Relaxed structures from a DFT study of F on Se's site beside a vacancy of Se in the same plane in free-standing monolayer 2H-WSe2

They can include metastable forms and reference structures, such as a clean host or a free molecule. Learned potentials proposed many of the starting structures, and made any amorphous part.

A slab (FSe70W36, charge +2, net moment 1 μB), relaxed in r2SCAN+rVV10:
107
Lattice="19.7951 0 0 -9.8975 17.143 0 0 0 19" pbc="T T F"
Se -1.68 4.766 7.658
Se -0.027 1.893 7.765
Se 16.521 1.93 7.843
Se 3.308 1.925 7.886
Se 1.637 4.769 7.854
Se 14.852 4.787 7.9
Se -3.321 7.599 7.891
Se 0.013 7.595 7.884
Se -1.642 10.48 7.933
Se -8.263 16.166 7.895
Se -4.944 16.195 7.942
Se 8.26 16.166 7.906
Se 6.598 1.919 7.968
Se 9.904 1.92 7.985
Se 13.211 1.915 7.951
Se 4.934 4.777 7.98
Se 8.243 4.769 8.004
Se 11.543 4.77 7.98
Se 3.305 7.601 7.975
Se 6.59 7.615 8.009
Se 9.888 7.621 8.006
Se 13.186 7.618 7.963
Se -4.955 10.474 7.957
Se 1.659 10.466 7.968
Se 4.951 10.468 8.005
Se 8.243 10.466 8.008
Se 11.535 10.468 7.99
Se -6.602 13.322 7.965
Se -3.298 13.334 7.959
Se 0.014 13.34 7.971
Se 3.317 13.332 7.989
Se 6.601 13.325 7.99
Se 9.892 13.321 7.973
Se -1.638 16.198 7.972
Se 1.664 16.198 7.98
Se 4.974 16.205 7.96
W -1.618 2.99 9.387
W -0.004 0.041 9.502
W 1.579 2.843 9.467
W -3.172 5.64 9.481
W -0.142 5.606 9.452
W 3.258 0.02 9.566
W 6.59 0.009 9.624
W 9.908 0.013 9.643
W 13.231 0.023 9.628
W 16.568 0.061 9.574
W 4.915 2.858 9.619
W 11.579 2.865 9.64
W 14.92 2.887 9.564
W 3.225 5.681 9.62
W 13.222 5.716 9.622
W -1.653 8.526 9.55
W 1.635 8.533 9.612
W -4.94 8.553 9.609
W -3.291 11.414 9.615
W -0.001 11.416 9.622
W 13.197 11.419 9.639
W -8.254 14.303 9.619
W -4.955 14.295 9.619
W -1.651 14.282 9.63
W 1.665 14.289 9.645
W 4.968 14.311 9.647
W 8.259 14.308 9.634
W 8.239 2.855 9.654
W 6.578 5.709 9.669
W 9.905 5.716 9.667
W 4.93 8.556 9.668
W 8.238 8.564 9.679
W 11.558 8.564 9.658
W 3.292 11.419 9.656
W 6.601 11.429 9.671
W 9.897 11.435 9.661
F -0.033 1.971 10.644
Se 3.179 1.926 11.218
Se 16.696 2.064 11.186
Se 1.422 4.657 11.189
Se 14.993 4.769 11.218
Se -3.238 7.506 11.205
Se -0.07 7.471 11.193
Se -8.296 16.264 11.235
Se 8.304 16.282 11.247
Se 6.561 1.904 11.299
Se 9.917 1.914 11.31
Se 13.284 1.94 11.273
Se 4.879 4.745 11.301
Se 8.242 4.754 11.328
Se 11.59 4.761 11.312
Se 3.246 7.573 11.303
Se 6.575 7.607 11.342
Se 9.908 7.618 11.336
Se 13.234 7.605 11.302
Se -1.648 10.415 11.259
Se 1.622 10.435 11.296
Se -4.927 10.453 11.288
Se 4.935 10.472 11.331
Se 8.251 10.481 11.339
Se 11.557 10.477 11.321
Se -6.601 13.348 11.289
Se -3.307 13.325 11.285
Se 0 13.324 11.295
Se 3.314 13.343 11.313
Se 6.613 13.364 11.317
Se 9.905 13.363 11.307
Se -4.992 16.218 11.264
Se -1.655 16.193 11.295
Se 1.678 16.208 11.3
Se 5.022 16.26 11.276

A slab (FSe70W36, charge +1), relaxed in r2SCAN+rVV10:
107
Lattice="19.7951 0 0 -9.8975 17.143 0 0 0 19" pbc="T T F"
Se -1.682 4.769 7.655
Se -0.029 1.894 7.762
Se 16.52 1.931 7.838
Se 3.308 1.927 7.884
Se 1.639 4.771 7.855
Se 14.844 4.786 7.89
Se -3.322 7.603 7.883
Se 0.014 7.594 7.879
Se -1.646 10.482 7.932
Se -8.262 16.167 7.895
Se -4.944 16.192 7.942
Se 8.258 16.166 7.906
Se 6.601 1.92 7.972
Se 9.901 1.917 7.989
Se 13.205 1.917 7.953
Se 4.935 4.777 7.982
Se 8.24 4.772 8.007
Se 11.54 4.772 7.983
Se 3.305 7.606 7.978
Se 6.593 7.617 8.017
Se 9.884 7.618 8.012
Se 13.177 7.622 7.964
Se -4.958 10.472 7.956
Se 1.661 10.468 7.97
Se 4.951 10.467 8.011
Se 8.24 10.467 8.014
Se 11.535 10.47 7.992
Se -6.605 13.323 7.961
Se -3.296 13.336 7.958
Se 0.013 13.338 7.973
Se 3.313 13.334 7.993
Se 6.601 13.324 7.993
Se 9.89 13.317 7.978
Se -1.64 16.199 7.972
Se 1.664 16.199 7.98
Se 4.972 16.202 7.965
W -1.62 2.992 9.381
W -0.142 5.609 9.448
W -0.005 0.041 9.498
W 1.577 2.841 9.464
W -3.185 5.644 9.467
W -1.65 8.524 9.544
W 3.26 0.025 9.562
W 6.589 0.008 9.624
W 9.907 0.007 9.644
W 13.228 0.024 9.628
W 16.567 0.067 9.571
W 4.912 2.857 9.618
W 11.572 2.868 9.641
W 14.923 2.887 9.558
W 3.229 5.685 9.62
W 13.226 5.718 9.618
W 1.629 8.532 9.61
W 14.855 8.547 9.603
W -6.597 11.425 9.638
W -3.297 11.416 9.612
W -0.002 11.413 9.621
W -8.254 14.303 9.617
W -4.957 14.289 9.616
W -1.649 14.287 9.629
W 1.66 14.292 9.646
W 4.968 14.306 9.649
W 8.257 14.31 9.635
W 8.242 2.861 9.656
W 6.576 5.709 9.673
W 9.902 5.712 9.671
W 4.931 8.555 9.672
W 8.24 8.568 9.686
W 11.551 8.567 9.659
W 3.293 11.423 9.659
W 6.598 11.432 9.676
W 9.896 11.429 9.665
F -0.035 1.97 10.64
Se 3.177 1.926 11.215
Se 16.697 2.069 11.182
Se 1.424 4.659 11.182
Se 14.991 4.77 11.211
Se -3.238 7.504 11.196
Se -0.073 7.469 11.19
Se -8.294 16.266 11.228
Se 8.302 16.285 11.243
Se 6.561 1.905 11.295
Se 9.916 1.911 11.309
Se 13.282 1.944 11.267
Se 4.876 4.743 11.3
Se 8.239 4.755 11.332
Se 11.593 4.763 11.31
Se 3.242 7.576 11.302
Se 6.577 7.607 11.345
Se 9.908 7.615 11.339
Se 13.231 7.606 11.297
Se -4.928 10.448 11.281
Se -1.653 10.414 11.252
Se 1.621 10.435 11.293
Se 4.933 10.471 11.334
Se 8.249 10.483 11.344
Se 11.561 10.479 11.321
Se -6.603 13.35 11.288
Se -3.306 13.325 11.281
Se -0.003 13.321 11.293
Se 3.309 13.346 11.314
Se 6.614 13.366 11.32
Se 9.905 13.362 11.304
Se -4.994 16.215 11.258
Se -1.658 16.194 11.295
Se 1.678 16.209 11.301
Se 5.022 16.261 11.271

A slab (FSe70W36, charge +1, net moment 2 μB), relaxed in r2SCAN+rVV10:
107
Lattice="19.7951 0 0 -9.8975 17.143 0 0 0 19" pbc="T T F"
Se -1.658 4.749 7.661
Se -0.015 1.897 7.753
Se 16.484 1.899 7.81
Se 1.651 4.775 7.843
Se 3.301 1.929 7.888
Se 14.871 4.784 7.931
Se -3.311 7.583 7.915
Se 0.017 7.631 7.86
Se -1.647 10.491 7.932
Se -8.265 16.168 7.896
Se -4.95 16.198 7.945
Se 8.257 16.163 7.899
Se 6.595 1.92 7.971
Se 9.898 1.919 7.99
Se 13.199 1.913 7.952
Se 4.938 4.777 7.976
Se 8.247 4.771 8.009
Se 11.549 4.767 7.984
Se 3.31 7.609 7.968
Se 6.596 7.615 8.009
Se 9.896 7.617 8.012
Se 13.198 7.611 7.979
Se -4.953 10.471 7.959
Se 1.66 10.478 7.964
Se 4.953 10.471 8
Se 8.247 10.464 8.009
Se 11.542 10.463 7.996
Se -6.603 13.322 7.969
Se -3.302 13.339 7.963
Se 0.008 13.346 7.967
Se 3.31 13.334 7.985
Se 6.6 13.323 7.985
Se 9.893 13.317 7.974
Se -1.645 16.201 7.974
Se 1.655 16.198 7.976
Se 4.959 16.194 7.957
W 18.102 2.927 9.363
W -0.124 5.673 9.424
W -0.012 0.043 9.492
W 1.574 2.869 9.454
W -3.113 5.62 9.516
W -1.642 8.542 9.55
W 3.252 0.024 9.567
W 6.584 0.011 9.627
W 9.904 0.009 9.644
W 13.218 0.018 9.626
W 16.553 0.052 9.564
W 4.912 2.86 9.617
W 11.573 2.863 9.644
W 14.915 2.859 9.566
W 3.232 5.689 9.609
W 13.221 5.704 9.633
W 1.633 8.542 9.601
W -4.929 8.561 9.618
W -6.593 11.418 9.643
W -3.295 11.418 9.617
W -0.002 11.427 9.618
W -8.256 14.304 9.619
W -4.958 14.299 9.621
W -1.652 14.287 9.631
W 1.658 14.291 9.642
W 4.964 14.303 9.642
W 8.256 14.306 9.628
W 8.235 2.856 9.657
W 6.578 5.708 9.668
W 9.912 5.713 9.672
W 4.934 8.562 9.662
W 8.243 8.563 9.68
W 11.563 8.561 9.666
W 3.294 11.424 9.651
W 6.601 11.429 9.667
W 9.9 11.432 9.662
F -0.072 1.96 10.622
Se 3.164 1.939 11.208
Se 16.669 2.034 11.203
Se 1.412 4.686 11.177
Se 15.007 4.753 11.223
Se -3.219 7.505 11.215
Se -0.065 7.492 11.196
Se -8.306 16.27 11.23
Se 8.296 16.282 11.237
Se 6.554 1.907 11.3
Se 9.91 1.911 11.311
Se 13.274 1.93 11.274
Se 4.874 4.747 11.298
Se 8.241 4.755 11.329
Se 11.591 4.753 11.322
Se 3.245 7.579 11.292
Se 6.575 7.608 11.338
Se 9.91 7.615 11.339
Se 13.245 7.6 11.307
Se -1.645 10.427 11.257
Se 1.624 10.439 11.287
Se -4.923 10.456 11.297
Se 4.935 10.474 11.326
Se 8.251 10.482 11.336
Se 11.56 10.477 11.323
Se -3.308 13.33 11.285
Se -0.002 13.327 11.295
Se 3.309 13.344 11.309
Se -6.604 13.351 11.29
Se 6.612 13.363 11.312
Se 9.902 13.364 11.304
Se -5 16.223 11.265
Se -1.661 16.195 11.296
Se 1.672 16.205 11.301
Se 5.013 16.251 11.269

A slab (FSe70W36, net moment 1 μB), relaxed in r2SCAN+rVV10:
107
Lattice="19.7951 0 0 -9.8975 17.143 0 0 0 19" pbc="T T F"
Se 0.017 1.853 7.724
Se -1.694 4.751 7.659
Se 16.513 1.921 7.827
Se 3.314 1.925 7.881
Se 1.616 4.771 7.873
Se 14.852 4.789 7.902
Se -3.325 7.629 7.869
Se 0.004 7.597 7.885
Se -1.645 10.498 7.923
Se -8.249 16.15 7.885
Se -4.939 16.193 7.938
Se 8.26 16.154 7.892
Se 6.604 1.921 7.972
Se 9.906 1.92 7.989
Se 13.214 1.923 7.952
Se 4.924 4.773 7.984
Se 8.237 4.77 8.008
Se 11.545 4.77 7.982
Se 3.292 7.596 7.984
Se 6.585 7.61 8.016
Se 9.883 7.613 8.009
Se 13.179 7.621 7.962
Se -4.958 10.477 7.951
Se 1.657 10.464 7.969
Se 4.945 10.459 8.007
Se 8.237 10.459 8.007
Se 11.536 10.466 7.985
Se -6.599 13.32 7.955
Se -3.294 13.343 7.952
Se 0.015 13.344 7.967
Se 3.311 13.331 7.987
Se 6.598 13.317 7.984
Se 9.892 13.308 7.968
Se -1.636 16.204 7.969
Se 1.667 16.203 7.977
Se 4.968 16.198 7.954
W -1.556 2.927 9.335
W 0.007 0.022 9.484
W 1.571 2.823 9.453
W -0.199 5.635 9.469
W -3.159 5.713 9.466
W -1.659 8.55 9.542
W 3.264 0.018 9.557
W 6.592 0.008 9.622
W 9.911 0.009 9.642
W 13.233 0.026 9.623
W 16.568 0.052 9.554
W 4.916 2.852 9.618
W 11.578 2.867 9.64
W 14.924 2.89 9.558
W 3.219 5.676 9.624
W 13.226 5.721 9.615
W 1.618 8.532 9.612
W -4.937 8.555 9.599
W -6.596 11.425 9.631
W -3.297 11.426 9.606
W -0.003 11.421 9.616
W -8.25 14.293 9.609
W -4.955 14.291 9.611
W -1.646 14.292 9.625
W 1.662 14.296 9.64
W 4.968 14.304 9.64
W 8.259 14.3 9.622
W 8.244 2.859 9.656
W 6.569 5.703 9.672
W 9.903 5.708 9.669
W 4.923 8.549 9.671
W 8.237 8.562 9.68
W 11.551 8.567 9.654
W 3.29 11.421 9.654
W 6.595 11.425 9.667
W 9.895 11.424 9.655
F 0.011 1.894 10.66
Se 16.73 2.064 11.148
Se 3.175 1.924 11.206
Se 1.389 4.651 11.179
Se 15.014 4.789 11.2
Se -3.233 7.537 11.214
Se -0.095 7.488 11.203
Se -1.654 10.433 11.249
Se -8.29 16.253 11.221
Se 8.302 16.275 11.227
Se 6.565 1.902 11.296
Se 9.92 1.912 11.308
Se 13.292 1.945 11.266
Se 4.869 4.736 11.303
Se 8.238 4.754 11.329
Se 11.598 4.763 11.309
Se 3.23 7.568 11.302
Se 6.572 7.604 11.341
Se 9.907 7.613 11.332
Se 13.234 7.608 11.291
Se 1.617 10.438 11.29
Se -4.928 10.454 11.276
Se 4.929 10.468 11.327
Se 8.247 10.479 11.334
Se 11.56 10.478 11.313
Se -6.6 13.347 11.282
Se -3.304 13.331 11.276
Se 0 13.327 11.288
Se 3.31 13.347 11.306
Se 6.614 13.361 11.307
Se 9.905 13.356 11.294
Se -4.992 16.215 11.255
Se -1.654 16.196 11.292
Se 1.684 16.212 11.296
Se 5.027 16.259 11.263

A slab (FSe70W36, net moment 1 μB), relaxed in r2SCAN+rVV10:
107
Lattice="19.7951 0 0 -9.8975 17.143 0 0 0 19" pbc="T T F"
Se -1.663 4.775 7.67
Se -8.19 16.132 7.822
Se 8.207 16.141 7.838
Se -0.04 1.878 7.854
Se 3.266 1.942 7.924
Se 16.543 1.949 7.875
Se 1.641 4.775 7.875
Se 14.857 4.784 7.901
Se -3.316 7.603 7.878
Se 0.017 7.611 7.87
Se -4.946 10.463 7.941
Se -1.643 10.49 7.919
Se -6.58 13.304 7.931
Se -3.288 13.339 7.946
Se 9.893 13.306 7.938
Se -4.935 16.201 7.943
Se 6.582 1.924 7.987
Se 9.896 1.919 7.995
Se 13.208 1.92 7.956
Se 4.934 4.768 7.985
Se 8.239 4.766 8.008
Se 11.546 4.767 7.984
Se 3.306 7.617 7.96
Se 6.593 7.609 8.002
Se 9.889 7.608 7.998
Se 13.186 7.614 7.957
Se 1.66 10.478 7.953
Se 4.948 10.469 7.986
Se 8.239 10.457 7.984
Se 11.544 10.458 7.966
Se 0.012 13.347 7.963
Se 3.306 13.34 7.974
Se 6.586 13.313 7.957
Se -1.642 16.207 7.973
Se 1.659 16.206 7.977
Se 4.963 16.21 7.956
W -1.611 3.041 9.448
W 9.916 17.047 9.41
W 1.543 2.882 9.528
W -3.167 5.659 9.473
W -0.13 5.651 9.454
W -1.648 8.54 9.537
W 3.259 0.011 9.561
W 6.59 0.008 9.63
W 9.905 0.007 9.646
W 13.224 0.023 9.626
W 16.562 0.052 9.565
W 4.894 2.858 9.636
W 11.572 2.867 9.643
W 14.916 2.885 9.569
W 3.246 5.714 9.617
W 13.231 5.717 9.618
W -4.933 8.546 9.595
W 1.634 8.55 9.597
W 11.556 8.564 9.642
W -6.588 11.416 9.615
W -3.293 11.419 9.599
W 0 11.421 9.608
W 3.295 11.429 9.638
W 6.598 11.429 9.646
W 9.899 11.42 9.627
W -8.234 14.286 9.569
W -4.952 14.283 9.601
W -1.648 14.29 9.624
W 1.659 14.295 9.636
W 4.966 14.301 9.626
W 8.244 14.299 9.584
W 8.235 2.861 9.662
W 6.576 5.709 9.668
W 9.904 5.709 9.666
W 4.934 8.564 9.652
W 8.243 8.566 9.664
F -0.136 2.417 10.803
Se 3.151 1.911 11.233
Se 16.67 2.037 11.19
Se 1.468 4.742 11.195
Se 15 4.775 11.213
Se -3.23 7.517 11.197
Se -0.068 7.506 11.19
Se -1.65 10.427 11.242
Se -8.298 16.235 11.2
Se 8.323 16.275 11.203
Se 6.552 1.905 11.304
Se 9.912 1.911 11.312
Se 13.277 1.938 11.272
Se 4.877 4.754 11.304
Se 8.239 4.76 11.33
Se 11.595 4.765 11.308
Se 3.252 7.605 11.292
Se 6.58 7.617 11.328
Se 9.909 7.619 11.323
Se 13.234 7.61 11.288
Se -4.925 10.45 11.267
Se 1.627 10.449 11.278
Se 4.939 10.48 11.31
Se 8.253 10.487 11.313
Se 11.56 10.481 11.294
Se -6.605 13.34 11.262
Se -3.306 13.325 11.27
Se 0 13.324 11.284
Se 3.313 13.347 11.296
Se 6.621 13.363 11.288
Se 9.905 13.359 11.251
Se -4.995 16.204 11.253
Se -1.658 16.191 11.297
Se 1.678 16.206 11.299
Se 5.02 16.245 11.259

A slab (FSe70W36, charge +1), relaxed in HSE06:
107
Lattice="19.7233 0 0 -9.8616 17.0809 0 0 0 19" pbc="T T F"
Se -1.675 4.75 7.676
Se -0.03 1.888 7.776
Se 16.463 1.925 7.845
Se 3.292 1.92 7.889
Se 13.158 1.91 7.947
Se 1.632 4.754 7.86
Se 14.795 4.77 7.892
Se -3.31 7.574 7.886
Se 0.013 7.563 7.884
Se -1.641 10.443 7.931
Se -8.234 16.11 7.9
Se -4.929 16.134 7.943
Se 8.229 16.11 7.908
Se 6.575 1.912 7.966
Se 9.865 1.909 7.978
Se 4.916 4.758 7.974
Se 8.21 4.754 7.994
Se 11.502 4.755 7.973
Se 3.291 7.579 7.971
Se 6.568 7.59 8.001
Se 9.85 7.592 7.997
Se 13.133 7.595 7.959
Se -4.939 10.434 7.954
Se 1.653 10.429 7.964
Se 4.932 10.43 7.998
Se 8.211 10.431 7.999
Se 11.495 10.433 7.983
Se -6.581 13.276 7.959
Se -3.286 13.287 7.955
Se 0.011 13.289 7.966
Se 3.3 13.286 7.983
Se 6.577 13.278 7.983
Se 9.855 13.271 7.972
Se -1.636 16.14 7.965
Se 1.657 16.14 7.971
Se 4.955 16.144 7.96
W -1.617 2.975 9.394
W -0.007 0.038 9.504
W 1.574 2.834 9.472
W -3.178 5.628 9.472
W -0.134 5.592 9.456
W -1.644 8.494 9.545
W 3.248 0.025 9.565
W 6.565 0.008 9.616
W 9.871 0.007 9.632
W 13.178 0.023 9.618
W 16.505 0.064 9.57
W 4.896 2.847 9.611
W 8.212 2.851 9.642
W 11.529 2.858 9.628
W 14.864 2.876 9.555
W 3.221 5.668 9.613
W 13.178 5.698 9.611
W 1.625 8.502 9.604
W 11.509 8.537 9.645
W 14.802 8.516 9.599
W -6.573 11.383 9.63
W -3.286 11.375 9.607
W -0.002 11.372 9.613
W 3.282 11.381 9.645
W -4.939 14.238 9.612
W -1.643 14.235 9.621
W 1.654 14.24 9.634
W -8.224 14.25 9.613
W 4.95 14.253 9.637
W 8.226 14.257 9.626
W 6.553 5.689 9.656
W 9.866 5.692 9.654
W 4.914 8.525 9.656
W 8.211 8.537 9.666
W 6.575 11.39 9.659
W 9.86 11.388 9.65
F -0.035 1.968 10.645
Se 3.175 1.92 11.213
Se 16.618 2.053 11.182
Se 1.435 4.652 11.182
Se 14.93 4.752 11.207
Se -0.07 7.449 11.189
Se -3.228 7.483 11.196
Se -1.646 10.38 11.245
Se -8.262 16.2 11.227
Se 8.267 16.217 11.24
Se 6.542 1.899 11.283
Se 9.878 1.905 11.292
Se 13.227 1.935 11.256
Se 4.866 4.729 11.287
Se 8.21 4.74 11.312
Se 11.547 4.747 11.294
Se 3.236 7.553 11.29
Se 6.556 7.582 11.324
Se 9.87 7.588 11.318
Se 13.179 7.58 11.286
Se -4.912 10.411 11.273
Se 1.618 10.4 11.28
Se 4.917 10.433 11.314
Se 8.218 10.444 11.323
Se 11.516 10.44 11.305
Se -6.579 13.299 11.279
Se -3.292 13.278 11.272
Se -0.002 13.274 11.28
Se 3.296 13.297 11.297
Se 6.587 13.313 11.303
Se 9.867 13.309 11.292
Se -1.651 16.136 11.282
Se 1.67 16.15 11.286
Se -4.972 16.155 11.252
Se 4.997 16.196 11.261

A slab (FSe70W36, net moment 1 μB), relaxed in HSE06:
107
Lattice="19.7233 0 0 -9.8616 17.0809 0 0 0 19" pbc="T T F"
Se -1.658 4.756 7.69
Se -8.16 16.075 7.827
Se 8.172 16.08 7.838
Se -0.04 1.873 7.861
Se 3.25 1.936 7.928
Se 16.485 1.941 7.877
Se 1.632 4.757 7.88
Se 14.806 4.768 7.901
Se -3.303 7.572 7.879
Se 0.017 7.582 7.87
Se -4.928 10.424 7.939
Se 1.652 10.439 7.948
Se -1.638 10.451 7.917
Se -6.556 13.257 7.928
Se -3.279 13.291 7.942
Se 6.561 13.264 7.949
Se 9.857 13.259 7.934
Se -4.923 16.144 7.943
Se 6.556 1.916 7.979
Se 9.86 1.912 7.984
Se 13.16 1.912 7.95
Se 4.914 4.75 7.978
Se 8.209 4.748 7.995
Se 11.507 4.75 7.974
Se 3.292 7.588 7.955
Se 6.568 7.582 7.989
Se 9.855 7.582 7.986
Se 13.141 7.585 7.952
Se 4.929 10.43 7.975
Se 8.21 10.42 7.972
Se 11.504 10.421 7.959
Se 0.009 13.298 7.956
Se 3.293 13.291 7.965
Se -1.639 16.148 7.966
Se 1.652 16.147 7.969
Se 4.945 16.15 7.952
W 9.872 16.98 9.41
W 1.539 2.877 9.535
W -1.608 3.02 9.454
W -3.162 5.641 9.477
W -0.124 5.637 9.458
W -1.642 8.509 9.535
W 3.247 0.014 9.563
W 6.565 0.008 9.621
W 9.868 0.007 9.633
W 13.173 0.022 9.616
W 16.498 0.05 9.563
W 4.878 2.85 9.628
W 8.206 2.851 9.647
W 11.528 2.857 9.63
W 14.859 2.874 9.565
W 3.236 5.693 9.61
W 9.868 5.689 9.649
W 13.182 5.696 9.61
W -4.915 8.514 9.59
W 1.627 8.519 9.591
W 4.916 8.533 9.638
W 8.213 8.535 9.646
W 11.513 8.533 9.629
W -6.565 11.374 9.606
W -3.282 11.378 9.592
W 0 11.381 9.599
W 3.282 11.387 9.625
W 6.573 11.386 9.631
W 9.863 11.378 9.615
W -8.204 14.232 9.564
W -4.935 14.232 9.595
W -1.643 14.238 9.614
W 1.652 14.243 9.624
W 4.946 14.247 9.615
W 8.211 14.244 9.577
W 6.552 5.689 9.652
F -0.131 2.415 10.81
Se 3.15 1.907 11.23
Se 16.596 2.023 11.187
Se 1.471 4.734 11.195
Se 14.938 4.756 11.208
Se -3.22 7.495 11.194
Se -0.067 7.487 11.187
Se -1.644 10.392 11.232
Se 9.868 13.307 11.239
Se -4.975 16.144 11.245
Se -8.271 16.171 11.195
Se 4.996 16.182 11.248
Se 8.286 16.204 11.199
Se 6.533 1.899 11.289
Se 9.875 1.905 11.294
Se 13.222 1.93 11.26
Se 4.866 4.74 11.291
Se 8.21 4.744 11.31
Se 11.549 4.748 11.292
Se 3.244 7.58 11.279
Se 6.558 7.59 11.308
Se 9.871 7.592 11.303
Se 13.182 7.583 11.276
Se -4.909 10.412 11.257
Se 1.622 10.413 11.265
Se 4.922 10.441 11.292
Se 8.222 10.446 11.294
Se 11.516 10.441 11.279
Se -6.582 13.29 11.253
Se -3.294 13.277 11.259
Se -0.001 13.277 11.27
Se 3.3 13.297 11.281
Se 6.594 13.309 11.273
Se -1.651 16.133 11.283
Se 1.669 16.147 11.283

A slab (FSe70W36, charge -1, net moment 2 μB), relaxed in r2SCAN+rVV10:
107
Lattice="19.7951 0 0 -9.8975 17.143 0 0 0 19" pbc="T T F"
Se -1.656 4.799 7.675
Se 1.685 4.758 7.843
Se -8.194 16.138 7.842
Se -0.059 1.908 7.895
Se 3.264 1.932 7.935
Se 16.543 1.957 7.897
Se 14.83 4.773 7.892
Se -3.316 7.599 7.891
Se 0.015 7.633 7.858
Se -1.647 10.484 7.928
Se -6.581 13.306 7.948
Se 8.212 16.157 7.864
Se 6.581 1.916 7.987
Se 9.89 1.913 7.993
Se 13.196 1.911 7.955
Se 4.946 4.761 7.979
Se 8.24 4.762 8.003
Se 11.54 4.765 7.982
Se 3.311 7.62 7.95
Se 6.597 7.612 7.996
Se 9.89 7.611 7.997
Se 13.186 7.616 7.961
Se -4.946 10.464 7.952
Se 1.66 10.487 7.951
Se 4.951 10.476 7.986
Se 8.242 10.465 7.989
Se 11.546 10.463 7.976
Se -3.291 13.335 7.959
Se 0.008 13.345 7.97
Se 3.307 13.345 7.98
Se 6.59 13.324 7.968
Se 9.893 13.316 7.955
Se -4.938 16.196 7.956
Se -1.645 16.201 7.98
Se 1.655 16.201 7.982
Se 4.967 16.215 7.969
W -0.042 5.63 9.414
W 9.924 17.06 9.434
W 1.555 2.904 9.532
W -1.67 3.103 9.496
W -3.216 5.605 9.471
W -1.65 8.535 9.542
W 3.261 0.005 9.577
W 6.59 0.005 9.638
W 9.901 0.004 9.649
W 13.216 0.02 9.632
W 16.557 0.061 9.584
W 4.899 2.854 9.636
W 11.562 2.862 9.642
W 14.889 2.881 9.573
W 3.256 5.709 9.604
W 13.223 5.712 9.617
W 14.858 8.546 9.599
W 1.639 8.555 9.584
W 4.938 8.565 9.644
W 11.553 8.563 9.645
W -6.586 11.416 9.627
W -3.292 11.416 9.611
W -0.001 11.419 9.612
W 3.293 11.431 9.639
W 6.598 11.434 9.65
W 9.899 11.424 9.637
W -8.232 14.29 9.587
W -4.95 14.281 9.616
W -1.649 14.287 9.633
W 1.656 14.293 9.641
W 4.964 14.305 9.636
W 8.243 14.308 9.601
W 8.232 2.857 9.66
W 6.58 5.709 9.661
W 9.901 5.709 9.662
W 8.243 8.567 9.662
F -0.17 2.476 10.818
Se 3.153 1.917 11.237
Se 16.636 2.05 11.223
Se 1.497 4.749 11.214
Se 14.972 4.758 11.234
Se -3.237 7.487 11.189
Se -0.051 7.482 11.165
Se -1.647 10.416 11.248
Se -8.294 16.237 11.222
Se 8.322 16.289 11.221
Se 6.553 1.905 11.307
Se 9.906 1.91 11.311
Se 13.258 1.934 11.277
Se 4.883 4.756 11.297
Se 8.238 4.759 11.325
Se 11.587 4.763 11.306
Se 3.254 7.604 11.277
Se 6.579 7.617 11.322
Se 9.906 7.617 11.321
Se 13.231 7.607 11.289
Se -4.923 10.443 11.279
Se 1.628 10.442 11.277
Se 4.938 10.478 11.307
Se 8.251 10.486 11.315
Se 11.559 10.478 11.301
Se -6.603 13.338 11.277
Se -3.303 13.32 11.283
Se -0.001 13.319 11.291
Se 3.311 13.345 11.301
Se 6.618 13.365 11.297
Se 9.904 13.361 11.265
Se -4.991 16.202 11.266
Se -1.657 16.189 11.304
Se 1.672 16.203 11.304
Se 5.012 16.248 11.271
